Relaxed crystal structures

Cs2NaAsO4 (P21/m), relaxed in r2SCAN:
{"group": "P2_1/m", "cell": {"a": 6.052, "b": 6.157, "c": 8.29, "beta": 92.26}, "sites": [["Cs", "2e", 0.1635, 0.25, 0.1878], ["Cs", "2e", 0.7014, 0.25, 0.4933], ["Na", "2e", 0.6388, 0.25, 0.9776], ["As", "2e", 0.2128, 0.25, 0.7612], ["O", "2e", 0.2021, 0.25, 0.5566], ["O", "2e", 0.952, 0.25, 0.8302], ["O", "4f", 0.3538, 0.0283, 0.8324]]}

CsH3F4 (R3c), relaxed in r2SCAN:
{"group": "R3c", "cell": {"a": 8.015, "c": 12.766}, "sites": [["Cs", "6a", 0, 0, 0], ["F", "6a", 0, 0, 0.2563], ["F", "18b", 0.3043, 0.0242, 0.2183], ["H", "18b", 0.181, 0.0135, 0.2373]]}

CsH4F5 (Fdd2), relaxed in r2SCAN:
{"group": "Fdd2", "cell": {"a": 8.976, "b": 16.765, "c": 7.256}, "sites": [["Cs", "8a", 0, 0, 0.36], ["F", "8a", 0, 0, -0.1751], ["F", "16b", 0.1975, 0.1034, -0.1337], ["F", "16b", 0.1949, -0.0762, -0.0189], ["H", "16b", 0.1169, 0.0685, -0.1633], ["H", "16b", 0.1165, -0.0505, -0.088]]}

CsH4F5 (Fdd2), relaxed in r2SCAN:
{"group": "Fdd2", "cell": {"a": 8.808, "b": 15.28, "c": 8.551}, "sites": [["Cs", "8a", 0, 0, 0.36], ["F", "8a", 0, 0, -0.1416], ["F", "16b", 0.2435, 0.1342, -0.0908], ["F", "16b", 0.1896, -0.0503, 0.0435], ["H", "16b", 0.005, 0.0745, -0.2569], ["H", "16b", 0.1186, -0.027, -0.0325]]}

CsH4F5 (I41/a), relaxed in r2SCAN:
{"group": "I4_1/a", "origin": 1, "cell": {"a": 6.682, "c": 13.885}, "sites": [["Cs", "4b", 0, 0, 0.5], ["F", "4a", 0, 0, 0], ["F", "16f", 0.2263, 0.1972, 0.1006], ["H", "16f", 0.1341, 0.1196, 0.0619]]}

CsH4F5 (I-4), relaxed in r2SCAN:
{"group": "I-4", "cell": {"a": 7.461, "c": 4.753}, "sites": [["Cs", "2c", 0, 0.5, 0.25], ["F", "2a", 0, 0, 0], ["F", "8g", 0.2336, 0.1279, 0.3028], ["H", "8g", 0.143, 0.0714, 0.1899]]}
